Relaxed structures: GaAs0.25Sb0.75/AlAs on In0.28Al0.72As(001)

Each layer is strained to the substrate's lattice, and an alloy is one quasirandom cell.

Bulk AlAs, strained in its (001) plane (AlAs), relaxed in r2SCAN+rVV10:
{"group": "I-4m2", "cell": {"a": 4.089, "c": 5.548}, "sites": [["Al", "2a", 0, 0, 0], ["As", "2d", 0, 0.5, 0.75]]}

A superlattice of the two layers (24 Al, 30 As, 24 Ga and 18 Sb atoms), relaxed in r2SCAN:
96
Lattice="8.1784 0 0 0 8.1784 0 0 0 35.2035" pbc="T T T"
Ga 0.003 4.095 0.694
Ga 4.083 4.065 0.736
Ga 4.005 0.023 0.824
Ga 0.078 8.176 0.788
As 2.022 0.023 2.297
Sb 6.15 0.012 2.322
Sb 2.023 4.086 2.305
Sb 6.154 4.07 2.305
Ga 1.962 1.962 3.828
Ga 2.039 6.24 3.771
Ga 6.239 2.043 3.929
Ga 6.132 6.127 3.87
As 0.032 2.025 5.372
Sb 4.076 2.029 5.371
Sb 0.022 6.145 5.417
Sb 4.062 6.15 5.42
Ga 0.003 0.115 6.903
Ga 0.022 3.967 6.884
Ga 4.091 0.028 6.995
Ga 4.074 4.061 6.972
Sb 2.025 0.058 8.539
Sb 6.157 0.061 8.536
Sb 2.026 4.022 8.543
Sb 6.156 4.028 8.534
Ga 2.03 6.131 10.027
Ga 6.149 6.146 10.042
Ga 2.045 2.038 10.231
Ga 6.132 2.028 10.245
As 0.013 2.021 11.633
As 4.073 2.022 11.637
Sb 4.077 6.149 11.627
Sb 0.013 6.152 11.627
Ga 4.089 3.974 13.093
Ga 8.177 3.99 13.063
Ga 0.077 0.095 13.157
Ga 4 0.11 13.178
As 2.023 0.078 14.66
Sb 6.144 0.062 14.681
Sb 2.026 4.048 14.661
Sb 6.151 4.024 14.674
Ga 2.039 6.247 16.07
Ga 1.958 1.971 16.245
Ga 6.131 6.132 16.173
Ga 6.237 2.042 16.352
Sb 0.025 6.151 17.718
Sb 4.058 6.154 17.723
As 0.034 2.026 17.797
Sb 4.069 2.027 17.783
Al 0.004 0.078 19.288
Al 0.027 4.008 19.253
Al 4.062 4.101 19.351
Al 4.089 8.168 19.39
As 2.019 0.008 20.728
As 6.162 0.01 20.72
As 2.018 4.08 20.723
As 6.158 4.082 20.672
Al 2.041 2.045 22.118
Al 6.137 2.056 22.099
Al 2.019 6.133 22.1
Al 6.159 6.125 22.081
As 4.094 2.048 23.486
As 8.174 2.048 23.497
As 4.094 6.131 23.455
As 8.174 6.131 23.502
Al 8.175 0.001 24.879
Al 4.09 4.096 24.864
Al 8.177 4.088 24.883
Al 4.092 8.172 24.861
As 2.049 4.091 26.257
As 6.129 4.09 26.258
As 2.048 8.177 26.257
As 6.129 8.177 26.258
Al 2.047 2.047 27.645
Al 6.131 2.045 27.642
Al 2.045 6.131 27.646
Al 6.132 6.132 27.643
As 4.092 2.048 29.03
As 8.175 2.048 29.031
As 4.092 6.13 29.029
As 8.175 6.13 29.028
Al 4.097 4.09 30.423
Al 8.169 4.092 30.426
Al 4.09 8.178 30.405
Al 8.177 8.175 30.41
As 2.047 4.092 31.795
As 6.13 4.092 31.836
As 2.048 8.174 31.785
As 6.13 8.175 31.792
Al 2.044 2.041 33.162
Al 6.132 2.022 33.197
Al 2.056 6.137 33.178
Al 6.123 6.158 33.211
As 0.016 2.023 34.555
As 4.069 2.021 34.56
As 0.017 6.158 34.551
As 4.072 6.154 34.602
